Relaxed surfaces of Cu2CdSiTe2Se2 (Fmm2)

Miller indices refer to the conventional cell with roughly a = 8.4 Å, b = 8.5 Å, c = 11.5 Å. A slab's termination, or an adsorbate's site, needn't be the most stable one. Unless it was free, the lattice is the bulk crystal's, which may come from another functional.

A (001) slab (3 Cd, 6 Cu, 6 Se, 3 Si and 6 Te atoms), relaxed in r2SCAN+rVV10 with the first 12 atoms held:
24
Lattice="5.9279 0 0 -0.0508 5.9276 0 0 0 31.2836" pbc="T T F"
Cu 2.964 0 12.825
Cu -0.025 2.964 12.825
Se 1.302 1.313 14.004
Se 4.575 4.614 14.004
Si 0 0 15.412
Cd 2.939 2.964 15.384
Te 4.548 1.368 17.011
Te 1.329 4.56 17.011
Cu 2.964 0 18.459
Cu -0.025 2.964 18.459
Se 1.636 1.651 19.639
Se 4.241 4.277 19.639
Cu 2.964 0 8.326
Se 1.577 1.776 8.315
Se 4.3 4.151 8.315
Cd 0 0 9.698
Si 2.939 2.964 9.769
Te 4.321 1.589 11.38
Te 1.556 4.338 11.38
Si 2.939 2.964 21.042
Cd 0 0 21.079
Te 4.488 1.83 22.697
Te 1.389 4.098 22.697
Cu 2.964 0 22.816

A (100) slab (3 Cd, 6 Cu, 6 Se, 3 Si and 6 Te atoms), relaxed in r2SCAN+rVV10:
24
Lattice="7.0334 0 0 -1.9944 6.7447 0 0 0 26.9009" pbc="T T F"
Se 3.783 2.71 7.242
Cu 1.682 2.221 7.787
Te 2.769 6.023 8.911
Si 4.422 1.779 9.156
Te -0.127 2.385 9.353
Cd 0.441 5.036 9.889
Se 3.422 2.6 11.114
Cu 3.457 5.052 11.175
Cu 1.225 1.639 11.382
Se -1.238 6.009 11.631
Cd 4.483 1.758 13.45
Te 0.101 2.646 13.45
Si -0.091 5.164 13.45
Te 2.397 5.703 13.45
Se -1.238 6.009 15.27
Cu 1.225 1.639 15.519
Cu 3.457 5.052 15.726
Se 3.422 2.6 15.787
Cd 0.441 5.036 17.012
Te -0.127 2.385 17.548
Si 4.422 1.779 17.745
Te 2.769 6.023 17.99
Cu 1.682 2.221 19.114
Se 3.783 2.71 19.659

A (001) slab (3 Cd, 6 Cu, 6 Se, 3 Si and 6 Te atoms), relaxed in r2SCAN+rVV10 with the first 8 atoms held:
24
Lattice="5.9279 0 0 -0.0508 5.9276 0 0 0 29.8356" pbc="T T F"
Cu 2.964 0 12.825
Cu -0.025 2.964 12.825
Se 1.302 1.313 14.004
Se 4.575 4.614 14.004
Si 0 0 15.412
Cd 2.939 2.964 15.384
Te 4.548 1.368 17.011
Te 1.329 4.56 17.011
Cu 2.964 0 7.511
Cu -0.025 2.964 7.511
Se 1.557 1.57 8.19
Se 4.32 4.358 8.19
Si 2.939 2.964 9.708
Cd 0 0 9.752
Te 4.316 1.598 11.341
Te 1.561 4.33 11.341
Cu 2.964 0 18.496
Cu -0.025 2.964 18.496
Se 1.633 1.647 19.626
Se 4.244 4.281 19.626
Cd 0 0 21.119
Si 2.939 2.964 21.067
Te 4.288 1.626 22.663
Te 1.589 4.302 22.663

A (113) slab (4 Cd, 8 Cu, 8 Se, 4 Si and 8 Te atoms), relaxed in r2SCAN+rVV10 with the first 12 atoms held:
32
Lattice="5.9279 0 0 -2.8877 10.5265 0 0 0 26.7028" pbc="T T F"
Te 1.61 3.589 11.459
Cu 0.025 5.52 11.949
Se 1.353 7.545 12.062
Si 0.051 9.408 12.548
Te 4.318 0.893 13.167
Cu 2.964 3.016 13.536
Se -1.302 4.757 13.829
Cd 2.989 6.89 14.111
Te -1.329 9.109 14.631
Cu -0.025 0.513 15.122
Se 1.302 2.538 15.235
Si 0 4.401 15.721
Se 1.776 4.235 7.53
Te 2.09 8.772 7.671
Cu 0.055 2.949 8.248
Cd 0.69 6.548 8.445
Se 4.124 1.837 8.889
Cu 0.479 9.568 9.293
Si 3.061 3.843 9.392
Te -1.609 5.97 9.999
Cu 2.622 8.039 10.06
Se -1.339 9.661 10.707
Cd -0.019 1.366 10.881
Te 1.34 6.463 16.31
Cu -0.097 8.538 16.786
Se 1.604 10.312 16.971
Cd 2.903 2.117 17.38
Cu 3.441 6.189 17.581
Te 4.759 4.099 17.923
Si -2.494 10.048 18.256
Se -1.57 8.063 18.618
Te 1.334 1.307 19.558

A (111) slab (6 Cd, 12 Cu, 12 Se, 6 Si and 12 Te atoms), relaxed in r2SCAN+rVV10 with the first 22 atoms held:
48
Lattice="7.0119 0 0 -2.0435 10.7644 0 0 0 30.1184" pbc="T T F"
Te 3.365 3.259 11.781
Te -1.163 8.641 11.781
Cd 6.585 0.253 12.436
Cd 2.057 5.635 12.436
Se -0.435 4.983 13.255
Se 2.049 10.365 13.255
Cu 3.286 1.804 13.868
Cu -1.242 7.186 13.868
Te 0.88 1.422 14.606
Te 3.365 6.805 14.606
Si -0.405 3.535 15.072
Si 2.079 8.917 15.072
Se 4.375 3.131 15.579
Se -0.152 8.513 15.579
Cu 3.286 5.096 16.491
Cu -1.242 10.478 16.491
Te 0.88 4.462 17.027
Te 3.365 9.844 17.027
Cd 4.101 1.456 17.682
Cd -0.427 6.838 17.682
Se 1.608 0.804 18.501
Se 4.093 6.186 18.501
Se 4.515 9.16 8.117
Se 2.006 4.015 8.161
Cd 0.075 8.557 8.736
Te 3.349 0.392 9.027
Te 5.576 5.58 9.014
Cu 1.016 5.948 9.177
Cu 5.872 0.314 9.264
Si 2.009 2.506 9.765
Si 4.465 7.684 9.846
Se -0.177 2.05 10.454
Se 2.258 7.46 10.506
Cu 5.693 4.12 11.11
Cu 1.158 9.612 11.101
Cu 3.351 8.371 19.096
Cu 0.775 3.036 19.185
Te 0.91 8.032 19.782
Te 5.359 2.583 19.952
Si -0.451 10.172 20.283
Si 4.05 4.77 20.367
Se 4.395 9.58 20.852
Se 1.942 4.174 20.972
Cu 0.449 5.982 21.193
Cu 4.775 0.485 21.272
Cd -0.83 8.142 22.405
Te 2.591 0.051 22.488
Te 5.319 5.491 22.508
